Relaxed structures from a DFT study of these cases:
- a single Mo adatom on Cu(111)
- a 2-atom Mo cluster on Cu(111)
- a 3-atom Mo cluster on Cu(111)
- a 4-atom Mo cluster on Cu(111)
- a 5-atom Mo cluster on Cu(111)
- a 6-atom Mo cluster on Cu(111)

They can include metastable forms and reference structures, such as a clean host or a free molecule. Learned potentials proposed many of the starting structures, and made any amorphous part.

A slab (Cu64Mo4), relaxed in r2SCAN+rVV10 with the first 32 atoms held:
68
Lattice="10.0709 0 0 5.0354 8.7217 0 0 0 24.7" pbc="T T F"
Cu 1.259 0.727 2
Cu 3.777 0.727 2
Cu 6.294 0.727 2
Cu 8.812 0.727 2
Cu 2.518 2.907 2
Cu 5.035 2.907 2
Cu 7.553 2.907 2
Cu 10.071 2.907 2
Cu 3.777 5.088 2
Cu 6.294 5.088 2
Cu 8.812 5.088 2
Cu 11.33 5.088 2
Cu 5.035 7.268 2
Cu 7.553 7.268 2
Cu 10.071 7.268 2
Cu 12.589 7.268 2
Cu 2.518 1.454 4.056
Cu 5.035 1.454 4.056
Cu 7.553 1.454 4.056
Cu 10.071 1.454 4.056
Cu 3.777 3.634 4.056
Cu 6.294 3.634 4.056
Cu 8.812 3.634 4.056
Cu 11.33 3.634 4.056
Cu 5.035 5.814 4.056
Cu 7.553 5.814 4.056
Cu 10.071 5.814 4.056
Cu 12.589 5.814 4.056
Cu 6.294 7.995 4.056
Cu 8.812 7.995 4.056
Cu 11.33 7.995 4.056
Cu 13.848 7.995 4.056
Cu 2.512 -0.001 6.111
Cu 5.031 0.008 6.108
Cu 10.08 0.041 6.055
Cu 3.751 2.184 6.095
Cu 6.317 2.157 6.057
Cu 8.812 2.182 6.109
Cu 11.341 2.203 6.128
Cu 5.047 4.357 6.063
Cu 7.534 4.358 6.12
Cu 10.038 4.355 6.06
Cu 12.575 4.351 6.061
Cu 6.306 6.516 6.085
Cu 8.814 6.544 6.106
Cu 11.34 6.565 6.088
Cu 13.842 6.553 6.059
Cu 12.599 8.704 6.125
Cu 5.096 2.839 8.021
Cu 3.774 5.093 7.996
Cu 11.228 5.101 8.014
Cu 5.077 7.352 7.987
Cu 6.314 0.699 8.142
Cu 7.553 2.896 8.146
Cu 8.768 5.09 8.143
Cu 10.062 7.276 8.147
Cu 3.779 0.739 8.161
Cu 8.819 0.722 8.156
Cu 1.269 0.758 8.151
Cu 10.062 2.926 8.159
Cu 7.544 7.265 8.157
Cu 2.521 2.926 8.296
Cu 6.243 5.08 8.274
Cu 12.599 7.226 8.276
Mo 4.301 3.828 10.201
Mo 12.462 4.95 10.199
Mo 4.558 6.46 10.271
Mo 4.051 5.596 12.111

A slab (Cu64Mo4, net moment 0.5 μB), relaxed in r2SCAN+rVV10 with the first 32 atoms held:
68
Lattice="10.0709 0 0 5.0354 8.7217 0 0 0 24.7" pbc="T T F"
Cu 1.259 0.727 2
Cu 3.777 0.727 2
Cu 6.294 0.727 2
Cu 8.812 0.727 2
Cu 2.518 2.907 2
Cu 5.035 2.907 2
Cu 7.553 2.907 2
Cu 10.071 2.907 2
Cu 3.777 5.088 2
Cu 6.294 5.088 2
Cu 8.812 5.088 2
Cu 11.33 5.088 2
Cu 5.035 7.268 2
Cu 7.553 7.268 2
Cu 10.071 7.268 2
Cu 12.589 7.268 2
Cu 2.518 1.454 4.056
Cu 5.035 1.454 4.056
Cu 7.553 1.454 4.056
Cu 10.071 1.454 4.056
Cu 3.777 3.634 4.056
Cu 6.294 3.634 4.056
Cu 8.812 3.634 4.056
Cu 11.33 3.634 4.056
Cu 5.035 5.814 4.056
Cu 7.553 5.814 4.056
Cu 10.071 5.814 4.056
Cu 12.589 5.814 4.056
Cu 6.294 7.995 4.056
Cu 8.812 7.995 4.056
Cu 11.33 7.995 4.056
Cu 13.848 7.995 4.056
Cu 0.01 0.004 6.076
Cu 2.509 0.004 6.076
Cu 3.779 2.188 6.094
Cu 6.295 2.193 6.087
Cu 8.81 2.188 6.093
Cu 11.33 2.194 6.104
Cu 5.03 4.354 6.087
Cu 7.56 4.354 6.087
Cu 10.068 4.372 6.11
Cu 12.593 4.372 6.11
Cu 3.78 6.54 6.113
Cu 8.81 6.54 6.113
Cu 6.295 6.569 6.062
Cu 11.33 6.56 6.117
Cu 10.054 8.711 6.054
Cu 12.606 8.711 6.054
Cu 6.295 0.672 7.987
Cu 6.295 5.165 8.025
Cu 1.26 0.735 8.127
Cu 3.736 0.718 8.095
Cu 8.854 0.718 8.094
Cu 11.33 5.104 8.133
Cu 2.51 2.916 8.152
Cu 4.998 2.92 8.18
Cu 7.593 2.919 8.179
Cu 10.08 2.916 8.152
Cu 3.788 5.104 8.173
Cu 8.802 5.104 8.173
Cu 5.04 7.288 8.152
Cu 7.55 7.287 8.152
Cu 10.057 7.283 8.191
Cu 12.604 7.283 8.191
Mo 5.217 1.278 10.217
Mo 7.374 1.276 10.216
Mo 6.298 3.925 10.245
Mo 6.296 2.811 12.017

A slab (Cu64Mo4), relaxed in RPBE with the first 32 atoms held:
68
Lattice="10.3891 0 0 5.1946 8.9972 0 0 0 25.4805" pbc="T T F"
Cu 1.299 0.75 2.063
Cu 3.896 0.75 2.063
Cu 6.493 0.75 2.063
Cu 9.091 0.75 2.063
Cu 2.598 2.999 2.063
Cu 5.194 2.999 2.063
Cu 7.792 2.999 2.063
Cu 10.389 2.999 2.063
Cu 3.896 5.249 2.063
Cu 6.493 5.249 2.063
Cu 9.091 5.249 2.063
Cu 11.688 5.249 2.063
Cu 5.194 7.498 2.063
Cu 7.792 7.498 2.063
Cu 10.389 7.498 2.063
Cu 12.987 7.498 2.063
Cu 2.598 1.5 4.184
Cu 5.194 1.5 4.184
Cu 7.792 1.5 4.184
Cu 10.389 1.5 4.184
Cu 3.896 3.749 4.184
Cu 6.493 3.749 4.184
Cu 9.091 3.749 4.184
Cu 11.688 3.749 4.184
Cu 5.194 5.998 4.184
Cu 7.792 5.998 4.184
Cu 10.389 5.998 4.184
Cu 12.987 5.998 4.184
Cu 6.493 8.248 4.184
Cu 9.091 8.248 4.184
Cu 11.688 8.248 4.184
Cu 14.286 8.248 4.184
Cu 2.603 -0.001 6.27
Cu 5.205 0.001 6.293
Cu 10.391 0.009 6.257
Cu 6.497 2.239 6.293
Cu 3.889 2.254 6.284
Cu 9.085 2.263 6.269
Cu 11.68 2.262 6.266
Cu 5.199 4.495 6.272
Cu 7.773 4.506 6.293
Cu 10.374 4.507 6.294
Cu 12.972 4.5 6.266
Cu 11.674 6.745 6.27
Cu 14.28 6.743 6.258
Cu 6.488 6.75 6.277
Cu 9.077 6.759 6.29
Cu 12.999 8.989 6.282
Cu 1.339 0.795 8.349
Cu 5.15 7.53 8.322
Cu 6.527 0.728 8.429
Cu 3.918 0.756 8.374
Cu 9.102 0.832 8.363
Cu 2.6 2.998 8.384
Cu 5.201 2.98 8.375
Cu 7.776 3.021 8.388
Cu 10.396 3.016 8.397
Cu 3.876 5.192 8.35
Cu 11.674 5.231 8.396
Cu 6.461 5.255 8.443
Cu 9.063 5.262 8.4
Cu 12.923 7.444 8.365
Cu 7.778 7.524 8.428
Cu 10.36 7.498 8.392
Mo 0.178 0.005 10.58
Mo 4.016 6.604 10.579
Mo 6.318 6.886 10.6
Mo 13.454 8.726 10.571

A slab (Cu64Mo4), relaxed in PBEsol with the first 32 atoms held:
68
Lattice="10.08 0 0 5.04 8.7295 0 0 0 24.7222" pbc="T T F"
Cu 1.26 0.728 2.002
Cu 3.78 0.728 2.002
Cu 6.3 0.728 2.002
Cu 8.82 0.728 2.002
Cu 2.52 2.91 2.002
Cu 5.04 2.91 2.002
Cu 7.56 2.91 2.002
Cu 10.08 2.91 2.002
Cu 3.78 5.093 2.002
Cu 6.3 5.093 2.002
Cu 8.82 5.093 2.002
Cu 11.34 5.093 2.002
Cu 5.04 7.275 2.002
Cu 7.56 7.275 2.002
Cu 10.08 7.275 2.002
Cu 12.6 7.275 2.002
Cu 2.52 1.455 4.06
Cu 5.04 1.455 4.06
Cu 7.56 1.455 4.06
Cu 10.08 1.455 4.06
Cu 3.78 3.637 4.06
Cu 6.3 3.637 4.06
Cu 8.82 3.637 4.06
Cu 11.34 3.637 4.06
Cu 5.04 5.819 4.06
Cu 7.56 5.819 4.06
Cu 10.08 5.819 4.06
Cu 12.6 5.819 4.06
Cu 6.3 8.002 4.06
Cu 8.82 8.002 4.06
Cu 11.34 8.002 4.06
Cu 13.861 8.002 4.06
Cu 0.005 0.009 6.071
Cu 5.048 0 6.112
Cu 3.773 2.186 6.107
Cu 6.303 2.175 6.112
Cu 8.816 2.2 6.086
Cu 11.333 2.197 6.086
Cu 5.045 4.359 6.089
Cu 7.547 4.368 6.113
Cu 10.068 4.372 6.118
Cu 12.585 4.365 6.087
Cu 6.301 6.546 6.096
Cu 11.324 6.542 6.087
Cu 13.854 6.539 6.073
Cu 8.81 6.555 6.111
Cu 7.569 8.728 6.087
Cu 12.608 8.724 6.094
Cu 3.8 0.733 8.139
Cu 1.304 0.769 8.099
Cu 8.829 0.803 8.099
Cu 5.045 2.892 8.14
Cu 3.765 5.037 8.104
Cu 12.537 7.229 8.104
Cu 4.994 7.303 8.073
Cu 6.321 0.714 8.177
Cu 2.522 2.91 8.15
Cu 7.548 2.925 8.156
Cu 10.088 2.924 8.164
Cu 6.272 5.088 8.187
Cu 8.796 5.105 8.164
Cu 11.331 5.078 8.163
Cu 7.55 7.301 8.184
Cu 10.057 7.275 8.156
Mo 0.161 0.032 10.266
Mo 3.842 6.403 10.27
Mo 6.127 6.657 10.281
Mo 12.993 8.51 10.251

A slab (Cu64Mo4), relaxed in RPBE with the first 32 atoms held:
68
Lattice="10.3891 0 0 5.1946 8.9972 0 0 0 25.4805" pbc="T T F"
Cu 1.299 0.75 2.063
Cu 3.896 0.75 2.063
Cu 6.493 0.75 2.063
Cu 9.091 0.75 2.063
Cu 2.598 2.999 2.063
Cu 5.194 2.999 2.063
Cu 7.792 2.999 2.063
Cu 10.389 2.999 2.063
Cu 3.896 5.249 2.063
Cu 6.493 5.249 2.063
Cu 9.091 5.249 2.063
Cu 11.688 5.249 2.063
Cu 5.194 7.498 2.063
Cu 7.792 7.498 2.063
Cu 10.389 7.498 2.063
Cu 12.987 7.498 2.063
Cu 2.598 1.5 4.184
Cu 5.194 1.5 4.184
Cu 7.792 1.5 4.184
Cu 10.389 1.5 4.184
Cu 3.896 3.749 4.184
Cu 6.493 3.749 4.184
Cu 9.091 3.749 4.184
Cu 11.688 3.749 4.184
Cu 5.194 5.998 4.184
Cu 7.792 5.998 4.184
Cu 10.389 5.998 4.184
Cu 12.987 5.998 4.184
Cu 6.493 8.248 4.184
Cu 9.091 8.248 4.184
Cu 11.688 8.248 4.184
Cu 14.286 8.248 4.184
Cu 10.375 8.991 6.243
Cu 13.001 8.991 6.243
Cu 0.007 0.005 6.263
Cu 2.59 0.005 6.263
Cu 3.9 2.257 6.279
Cu 6.493 2.262 6.277
Cu 9.087 2.257 6.279
Cu 11.688 2.263 6.285
Cu 5.191 4.49 6.277
Cu 7.796 4.49 6.277
Cu 10.385 4.51 6.292
Cu 12.991 4.51 6.292
Cu 3.897 6.748 6.296
Cu 9.09 6.748 6.296
Cu 6.493 6.771 6.253
Cu 11.688 6.768 6.301
Cu 6.493 0.695 8.246
Cu 6.493 5.316 8.295
Cu 3.858 0.744 8.353
Cu 9.128 0.744 8.354
Cu 1.299 0.757 8.367
Cu 2.585 3.009 8.391
Cu 5.147 3.012 8.439
Cu 7.839 3.013 8.439
Cu 10.401 3.009 8.391
Cu 3.906 5.267 8.415
Cu 9.08 5.267 8.415
Cu 11.688 5.267 8.373
Cu 5.2 7.516 8.392
Cu 7.787 7.516 8.392
Cu 10.374 7.518 8.437
Cu 13.002 7.518 8.437
Mo 5.405 1.342 10.524
Mo 7.579 1.343 10.523
Mo 6.492 3.967 10.581
Mo 6.492 2.877 12.372

A slab (Cu64Mo4), relaxed in PBEsol with the first 32 atoms held:
68
Lattice="10.08 0 0 5.04 8.7295 0 0 0 24.7222" pbc="T T F"
Cu 1.26 0.728 2.002
Cu 3.78 0.728 2.002
Cu 6.3 0.728 2.002
Cu 8.82 0.728 2.002
Cu 2.52 2.91 2.002
Cu 5.04 2.91 2.002
Cu 7.56 2.91 2.002
Cu 10.08 2.91 2.002
Cu 3.78 5.093 2.002
Cu 6.3 5.093 2.002
Cu 8.82 5.093 2.002
Cu 11.34 5.093 2.002
Cu 5.04 7.275 2.002
Cu 7.56 7.275 2.002
Cu 10.08 7.275 2.002
Cu 12.6 7.275 2.002
Cu 2.52 1.455 4.06
Cu 5.04 1.455 4.06
Cu 7.56 1.455 4.06
Cu 10.08 1.455 4.06
Cu 3.78 3.637 4.06
Cu 6.3 3.637 4.06
Cu 8.82 3.637 4.06
Cu 11.34 3.637 4.06
Cu 5.04 5.819 4.06
Cu 7.56 5.819 4.06
Cu 10.08 5.819 4.06
Cu 12.6 5.819 4.06
Cu 6.3 8.002 4.06
Cu 8.82 8.002 4.06
Cu 11.34 8.002 4.06
Cu 13.861 8.002 4.06
Cu 0.009 0.003 6.081
Cu 2.511 0.003 6.081
Cu 3.782 2.189 6.097
Cu 6.3 2.195 6.092
Cu 8.818 2.189 6.097
Cu 11.34 2.196 6.106
Cu 5.034 4.358 6.094
Cu 7.566 4.358 6.093
Cu 10.076 4.375 6.114
Cu 12.604 4.375 6.114
Cu 3.781 6.545 6.12
Cu 8.819 6.545 6.119
Cu 6.3 6.574 6.067
Cu 11.34 6.565 6.122
Cu 10.062 8.718 6.059
Cu 12.618 8.718 6.058
Cu 6.3 0.672 7.989
Cu 6.3 5.17 8.036
Cu 1.26 0.735 8.129
Cu 3.737 0.719 8.103
Cu 8.863 0.719 8.104
Cu 11.34 5.109 8.135
Cu 2.51 2.918 8.155
Cu 4.997 2.921 8.186
Cu 7.604 2.921 8.185
Cu 10.09 2.918 8.155
Cu 3.791 5.108 8.183
Cu 8.809 5.108 8.183
Cu 5.044 7.293 8.154
Cu 7.556 7.293 8.154
Cu 10.066 7.293 8.201
Cu 12.614 7.293 8.201
Mo 5.217 1.28 10.206
Mo 7.383 1.282 10.206
Mo 6.302 3.902 10.227
Mo 6.297 2.794 11.991

A slab (Cu64Mo5, net moment 0.5 μB), relaxed in r2SCAN+rVV10 with the first 32 atoms held:
69
Lattice="10.0709 0 0 5.0354 8.7217 0 0 0 24.7" pbc="T T F"
Cu 1.259 0.727 2
Cu 3.777 0.727 2
Cu 6.294 0.727 2
Cu 8.812 0.727 2
Cu 2.518 2.907 2
Cu 5.035 2.907 2
Cu 7.553 2.907 2
Cu 10.071 2.907 2
Cu 3.777 5.088 2
Cu 6.294 5.088 2
Cu 8.812 5.088 2
Cu 11.33 5.088 2
Cu 5.035 7.268 2
Cu 7.553 7.268 2
Cu 10.071 7.268 2
Cu 12.589 7.268 2
Cu 2.518 1.454 4.056
Cu 5.035 1.454 4.056
Cu 7.553 1.454 4.056
Cu 10.071 1.454 4.056
Cu 3.777 3.634 4.056
Cu 6.294 3.634 4.056
Cu 8.812 3.634 4.056
Cu 11.33 3.634 4.056
Cu 5.035 5.814 4.056
Cu 7.553 5.814 4.056
Cu 10.071 5.814 4.056
Cu 12.589 5.814 4.056
Cu 6.294 7.995 4.056
Cu 8.812 7.995 4.056
Cu 11.33 7.995 4.056
Cu 13.848 7.995 4.056
Cu 2.509 0 6.105
Cu 5.035 0.006 6.089
Cu 7.561 0 6.105
Cu 3.778 2.174 6.064
Cu 6.293 2.174 6.064
Cu 8.841 2.17 6.084
Cu 11.3 2.17 6.085
Cu 10.071 4.336 6.107
Cu 5.035 4.364 6.112
Cu 7.551 4.37 6.065
Cu 12.591 4.37 6.065
Cu 3.777 6.534 6.114
Cu 6.293 6.534 6.113
Cu 8.813 6.552 6.093
Cu 11.328 6.552 6.093
Cu 5.035 8.71 6.125
Cu 2.459 2.881 8.004
Cu 7.612 2.881 8.003
Cu 3.765 0.691 8.142
Cu 6.306 0.691 8.142
Cu 5.036 2.852 8.111
Cu 8.834 5.134 8.1
Cu 11.309 5.134 8.1
Cu 10.071 7.285 8.128
Cu 1.253 0.725 8.18
Cu 8.819 0.726 8.18
Cu 3.759 5.096 8.196
Cu 6.315 5.096 8.195
Cu 5.036 7.263 8.169
Cu 7.55 7.269 8.165
Cu 12.593 7.269 8.164
Cu 10.071 2.965 8.372
Mo 7.769 4.105 10.231
Mo 12.375 4.105 10.231
Mo 3.477 2.339 10.282
Mo 6.594 2.337 10.281
Mo 5.04 4.204 10.32

A slab (Cu64Mo5, net moment 3.4 μB), relaxed in r2SCAN+rVV10 with the first 32 atoms held:
69
Lattice="10.0709 0 0 5.0354 8.7217 0 0 0 24.7" pbc="T T F"
Cu 1.259 0.727 2
Cu 3.777 0.727 2
Cu 6.294 0.727 2
Cu 8.812 0.727 2
Cu 2.518 2.907 2
Cu 5.035 2.907 2
Cu 7.553 2.907 2
Cu 10.071 2.907 2
Cu 3.777 5.088 2
Cu 6.294 5.088 2
Cu 8.812 5.088 2
Cu 11.33 5.088 2
Cu 5.035 7.268 2
Cu 7.553 7.268 2
Cu 10.071 7.268 2
Cu 12.589 7.268 2
Cu 2.518 1.454 4.056
Cu 5.035 1.454 4.056
Cu 7.553 1.454 4.056
Cu 10.071 1.454 4.056
Cu 3.777 3.634 4.056
Cu 6.294 3.634 4.056
Cu 8.812 3.634 4.056
Cu 11.33 3.634 4.056
Cu 5.035 5.814 4.056
Cu 7.553 5.814 4.056
Cu 10.071 5.814 4.056
Cu 12.589 5.814 4.056
Cu 6.294 7.995 4.056
Cu 8.812 7.995 4.056
Cu 11.33 7.995 4.056
Cu 13.848 7.995 4.056
Cu 2.523 0 6.081
Cu 7.559 0.005 6.098
Cu 10.072 0.007 6.085
Cu 1.261 2.171 6.094
Cu 3.776 2.178 6.119
Cu 6.282 2.177 6.071
Cu 8.812 2.193 6.068
Cu 2.52 4.348 6.126
Cu 7.55 4.383 6.091
Cu 10.077 4.369 6.088
Cu 6.297 6.536 6.076
Cu 8.833 6.534 6.069
Cu 11.339 6.543 6.104
Cu 13.834 6.529 6.076
Cu 10.062 8.717 6.097
Cu 5.052 4.365 6.152
Cu 7.482 2.947 8.048
Cu 5.009 7.204 8.048
Cu 6.257 0.715 8.125
Cu 8.81 0.777 8.115
Cu 10.123 2.951 8.103
Cu 7.609 7.239 8.07
Cu 10.082 7.259 8.131
Cu 1.313 0.709 8.152
Cu 3.776 0.709 8.183
Cu 2.522 2.896 8.186
Cu 5.024 2.893 8.183
Cu 3.764 5.079 8.182
Cu 8.825 5.092 8.155
Cu 11.342 5.11 8.161
Cu 12.584 7.283 8.177
Cu 6.311 5.125 8.27
Mo 6.259 7.705 10.201
Mo 10.248 1.546 10.336
Mo 7.418 1.59 10.296
Mo 8.714 3.336 10.273
Mo 14.133 8.128 10.308

A slab (Cu64Mo5), relaxed in r2SCAN+rVV10 with the first 32 atoms held:
69
Lattice="10.0709 0 0 5.0354 8.7217 0 0 0 24.7" pbc="T T F"
Cu 1.259 0.727 2
Cu 3.777 0.727 2
Cu 6.294 0.727 2
Cu 8.812 0.727 2
Cu 2.518 2.907 2
Cu 5.035 2.907 2
Cu 7.553 2.907 2
Cu 10.071 2.907 2
Cu 3.777 5.088 2
Cu 6.294 5.088 2
Cu 8.812 5.088 2
Cu 11.33 5.088 2
Cu 5.035 7.268 2
Cu 7.553 7.268 2
Cu 10.071 7.268 2
Cu 12.589 7.268 2
Cu 2.518 1.454 4.056
Cu 5.035 1.454 4.056
Cu 7.553 1.454 4.056
Cu 10.071 1.454 4.056
Cu 3.777 3.634 4.056
Cu 6.294 3.634 4.056
Cu 8.812 3.634 4.056
Cu 11.33 3.634 4.056
Cu 5.035 5.814 4.056
Cu 7.553 5.814 4.056
Cu 10.071 5.814 4.056
Cu 12.589 5.814 4.056
Cu 6.294 7.995 4.056
Cu 8.812 7.995 4.056
Cu 11.33 7.995 4.056
Cu 13.848 7.995 4.056
Cu 5.056 4.373 6.028
Cu 5.049 0.004 6.113
Cu 10.063 0.013 6.091
Cu 3.753 2.177 6.061
Cu 6.31 2.152 6.062
Cu 8.82 2.167 6.09
Cu 11.327 2.178 6.114
Cu 12.574 4.342 6.061
Cu 7.548 4.36 6.102
Cu 10.057 4.356 6.087
Cu 6.29 6.537 6.102
Cu 8.813 6.542 6.118
Cu 11.339 6.551 6.113
Cu 13.83 6.57 6.062
Cu 7.542 8.712 6.087
Cu 12.569 8.711 6.179
Cu 5.041 2.921 7.958
Cu 3.791 5.087 7.957
Cu 3.758 0.694 8.098
Cu 7.593 2.892 8.098
Cu 11.293 5.089 8.099
Cu 5.041 7.31 8.098
Cu 1.257 0.724 8.155
Cu 8.805 0.723 8.178
Cu 2.496 2.894 8.21
Cu 10.07 2.907 8.154
Cu 6.329 5.108 8.203
Cu 8.817 5.087 8.161
Cu 7.555 7.272 8.162
Cu 10.09 7.28 8.166
Cu 6.267 0.769 8.332
Cu 12.61 7.225 8.33
Mo 4.165 2.165 10.227
Mo 6.133 3.311 10.227
Mo 12.771 4.702 10.228
Mo 4.677 5.833 10.228
Mo 4.404 3.994 11.837

A slab (Cu64Mo5, net moment 1.8 μB), relaxed in r2SCAN+rVV10 with the first 32 atoms held:
69
Lattice="10.0709 0 0 5.0354 8.7217 0 0 0 24.7" pbc="T T F"
Cu 1.259 0.727 2
Cu 3.777 0.727 2
Cu 6.294 0.727 2
Cu 8.812 0.727 2
Cu 2.518 2.907 2
Cu 5.035 2.907 2
Cu 7.553 2.907 2
Cu 10.071 2.907 2
Cu 3.777 5.088 2
Cu 6.294 5.088 2
Cu 8.812 5.088 2
Cu 11.33 5.088 2
Cu 5.035 7.268 2
Cu 7.553 7.268 2
Cu 10.071 7.268 2
Cu 12.589 7.268 2
Cu 2.518 1.454 4.056
Cu 5.035 1.454 4.056
Cu 7.553 1.454 4.056
Cu 10.071 1.454 4.056
Cu 3.777 3.634 4.056
Cu 6.294 3.634 4.056
Cu 8.812 3.634 4.056
Cu 11.33 3.634 4.056
Cu 5.035 5.814 4.056
Cu 7.553 5.814 4.056
Cu 10.071 5.814 4.056
Cu 12.589 5.814 4.056
Cu 6.294 7.995 4.056
Cu 8.812 7.995 4.056
Cu 11.33 7.995 4.056
Cu 13.848 7.995 4.056
Cu 2.544 4.361 6.046
Cu 2.495 0.022 6.131
Cu 3.783 2.171 6.08
Cu 6.284 2.161 6.078
Cu 8.829 2.187 6.078
Cu 11.303 2.19 6.122
Cu 7.553 4.347 6.082
Cu 5.05 4.355 6.107
Cu 10.068 4.37 6.083
Cu 6.304 6.528 6.124
Cu 13.846 6.546 6.114
Cu 8.799 6.573 6.073
Cu 11.318 6.554 6.084
Cu 5.059 8.707 6.082
Cu 10.051 8.716 6.113
Cu 12.569 8.715 6.061
Cu 8.784 0.665 8.012
Cu 11.449 5.095 8.044
Cu 6.275 0.686 8.145
Cu 7.515 2.81 8.091
Cu 2.575 2.924 8.063
Cu 3.834 5.089 8.147
Cu 8.77 5.196 8.062
Cu 3.762 0.737 8.168
Cu 5.046 2.893 8.154
Cu 10.008 3.051 8.237
Cu 6.318 5.063 8.194
Cu 5.053 7.277 8.166
Cu 7.538 7.313 8.18
Cu 10.086 7.251 8.189
Cu 12.596 7.263 8.161
Cu 1.217 0.784 8.271
Mo 10.204 4.976 10.234
Mo 9.4 1.585 10.274
Mo 11.486 2.661 10.332
Mo 8.173 3.97 10.264
Mo 9.814 3.205 11.975

A slab (Cu64Mo5), relaxed in RPBE with the first 32 atoms held:
69
Lattice="10.3891 0 0 5.1946 8.9972 0 0 0 25.4805" pbc="T T F"
Cu 1.299 0.75 2.063
Cu 3.896 0.75 2.063
Cu 6.493 0.75 2.063
Cu 9.091 0.75 2.063
Cu 2.598 2.999 2.063
Cu 5.194 2.999 2.063
Cu 7.792 2.999 2.063
Cu 10.389 2.999 2.063
Cu 3.896 5.249 2.063
Cu 6.493 5.249 2.063
Cu 9.091 5.249 2.063
Cu 11.688 5.249 2.063
Cu 5.194 7.498 2.063
Cu 7.792 7.498 2.063
Cu 10.389 7.498 2.063
Cu 12.987 7.498 2.063
Cu 2.598 1.5 4.184
Cu 5.194 1.5 4.184
Cu 7.792 1.5 4.184
Cu 10.389 1.5 4.184
Cu 3.896 3.749 4.184
Cu 6.493 3.749 4.184
Cu 9.091 3.749 4.184
Cu 11.688 3.749 4.184
Cu 5.194 5.998 4.184
Cu 7.792 5.998 4.184
Cu 10.389 5.998 4.184
Cu 12.987 5.998 4.184
Cu 6.493 8.248 4.184
Cu 9.091 8.248 4.184
Cu 11.688 8.248 4.184
Cu 14.286 8.248 4.184
Cu 2.592 0.001 6.289
Cu 5.195 0.01 6.277
Cu 7.797 0.001 6.289
Cu 3.897 2.248 6.256
Cu 6.492 2.248 6.256
Cu 9.117 2.241 6.269
Cu 11.661 2.241 6.27
Cu 2.6 4.504 6.255
Cu 5.194 4.502 6.301
Cu 7.789 4.504 6.255
Cu 10.389 4.477 6.295
Cu 3.897 6.737 6.297
Cu 6.493 6.737 6.296
Cu 9.091 6.754 6.277
Cu 11.687 6.754 6.277
Cu 5.195 8.986 6.302
Cu 2.525 2.969 8.267
Cu 7.864 2.969 8.267
Cu 1.291 0.741 8.416
Cu 3.881 0.723 8.397
Cu 6.508 0.723 8.396
Cu 9.099 0.741 8.416
Cu 5.195 2.948 8.368
Cu 9.108 5.29 8.357
Cu 11.67 5.29 8.357
Cu 5.195 7.492 8.405
Cu 7.792 7.498 8.399
Cu 10.389 7.515 8.361
Cu 12.987 7.498 8.4
Cu 3.874 5.261 8.454
Cu 6.515 5.261 8.453
Cu 10.389 3.058 8.597
Mo 7.945 4.244 10.538
Mo 12.834 4.245 10.539
Mo 3.623 2.467 10.583
Mo 6.766 2.466 10.583
Mo 5.196 4.347 10.601

A slab (Cu64Mo5), relaxed in PBEsol with the first 32 atoms held:
69
Lattice="10.08 0 0 5.04 8.7295 0 0 0 24.7222" pbc="T T F"
Cu 1.26 0.728 2.002
Cu 3.78 0.728 2.002
Cu 6.3 0.728 2.002
Cu 8.82 0.728 2.002
Cu 2.52 2.91 2.002
Cu 5.04 2.91 2.002
Cu 7.56 2.91 2.002
Cu 10.08 2.91 2.002
Cu 3.78 5.093 2.002
Cu 6.3 5.093 2.002
Cu 8.82 5.093 2.002
Cu 11.34 5.093 2.002
Cu 5.04 7.275 2.002
Cu 7.56 7.275 2.002
Cu 10.08 7.275 2.002
Cu 12.6 7.275 2.002
Cu 2.52 1.455 4.06
Cu 5.04 1.455 4.06
Cu 7.56 1.455 4.06
Cu 10.08 1.455 4.06
Cu 3.78 3.637 4.06
Cu 6.3 3.637 4.06
Cu 8.82 3.637 4.06
Cu 11.34 3.637 4.06
Cu 5.04 5.819 4.06
Cu 7.56 5.819 4.06
Cu 10.08 5.819 4.06
Cu 12.6 5.819 4.06
Cu 6.3 8.002 4.06
Cu 8.82 8.002 4.06
Cu 11.34 8.002 4.06
Cu 13.861 8.002 4.06
Cu 2.511 0.001 6.11
Cu 5.04 0.005 6.093
Cu 7.569 0.001 6.111
Cu 3.782 2.176 6.069
Cu 6.298 2.176 6.069
Cu 8.851 2.171 6.087
Cu 11.31 2.171 6.087
Cu 10.08 4.339 6.114
Cu 5.04 4.371 6.117
Cu 7.558 4.375 6.071
Cu 12.602 4.375 6.071
Cu 3.782 6.54 6.118
Cu 6.298 6.54 6.118
Cu 8.82 6.558 6.095
Cu 11.34 6.558 6.095
Cu 5.04 8.718 6.13
Cu 2.454 2.881 8.007
Cu 7.626 2.881 8.007
Cu 3.77 0.692 8.148
Cu 6.31 0.692 8.148
Cu 5.04 2.861 8.114
Cu 8.842 5.14 8.105
Cu 11.318 5.14 8.105
Cu 10.08 7.291 8.129
Cu 1.253 0.726 8.188
Cu 8.826 0.726 8.189
Cu 3.758 5.103 8.206
Cu 6.322 5.103 8.206
Cu 5.04 7.269 8.175
Cu 7.556 7.276 8.168
Cu 12.604 7.276 8.168
Cu 10.08 2.97 8.392
Mo 7.762 4.107 10.213
Mo 12.398 4.108 10.213
Mo 3.506 2.343 10.263
Mo 6.576 2.342 10.263
Mo 5.04 4.211 10.317
